Relaxed point defects in WMo (Cmmm)

Each is one defect in a periodic cell, named by the atoms that it adds and removes. Nearby atoms may have rearranged, and its site needn't be the most stable one. Unless it was free, the lattice is the bulk crystal's, which may come from another functional.

Ru in place of one Mo atom (Mo23RuW24), relaxed in r2SCAN:
48
Lattice="9.4784 0 0 3.1595 0 -8.9366 0 8.942 -4.4683" pbc="T T T"
Mo 4.74 4.466 -11.163
Mo 3.15 6.692 -11.171
Mo 6.328 6.693 -11.171
Mo 9.478 6.705 -11.17
W 4.738 6.722 -8.958
W 4.74 2.22 -8.915
W 7.897 2.232 -8.935
W 11.06 2.236 -8.932
W 3.16 4.471 -8.937
W 6.318 4.471 -8.936
W 9.478 4.471 -8.937
W 7.897 6.706 -8.941
W 11.06 6.71 -8.938
Ru 4.739 0 -6.702
Mo 7.879 0 -6.703
Mo 11.078 0 -6.702
Mo 3.151 2.249 -6.702
Mo 6.328 2.25 -6.702
Mo 9.479 2.237 -6.703
Mo 1.577 4.485 -6.694
Mo 4.738 4.476 -6.711
Mo 7.901 4.474 -6.702
Mo 3.16 6.706 -6.702
Mo 6.319 6.707 -6.702
Mo 9.479 6.705 -6.703
Mo 1.579 8.941 -6.691
W 3.152 0 -4.46
W 6.325 0 -4.461
W 9.478 -0.001 -4.469
W 1.582 2.234 -4.469
W 4.739 2.22 -4.493
W 7.897 2.234 -4.471
W 3.159 4.471 -4.468
W 6.318 4.469 -4.469
W 9.479 4.473 -4.468
W 4.737 6.708 -4.468
W 7.9 6.708 -4.466
W 1.58 6.722 -4.444
Mo 4.74 0.001 -2.245
Mo 7.899 0 -2.234
Mo 3.159 2.236 -2.234
Mo 6.319 2.237 -2.233
Mo 9.478 2.235 -2.235
Mo 4.742 4.457 -2.242
Mo 7.896 4.468 -2.234
W 3.167 0 -0.008
W 6.319 0.001 0
W 9.472 0 -0.008
